Relaxed crystal structures

CsFe3F10 (P4/mmm), relaxed in r2SCAN+U:
{"group": "P4/mmm", "cell": {"a": 3.884, "c": 14.288}, "sites": [["Cs", "1d", 0.5, 0.5, 0.5], ["Fe", "1a", 0, 0, 0], ["Fe", "2g", 0, 0, 0.2697], ["F", "2f", 0, 0.5, 0], ["F", "2g", 0, 0, 0.1347], ["F", "4i", 0, 0.5, 0.2706], ["F", "2g", 0, 0, 0.4017]]}

FeF3 (I4/mmm), relaxed in r2SCAN+U:
{"group": "I4/mmm", "cell": {"a": 7.607, "c": 7.509}, "sites": [["Fe", "8f", 0.25, 0.25, 0.25], ["F", "8h", 0.2922, 0.2922, 0], ["F", "16n", 0, 0.2536, 0.2069]]}

FeF3 (Im-3), relaxed in r2SCAN:
{"group": "Im-3", "cell": {"a": 7.529}, "sites": [["Fe", "8c", 0.25, 0.25, 0.25], ["F", "24g", 0, 0.2852, 0.2093]]}
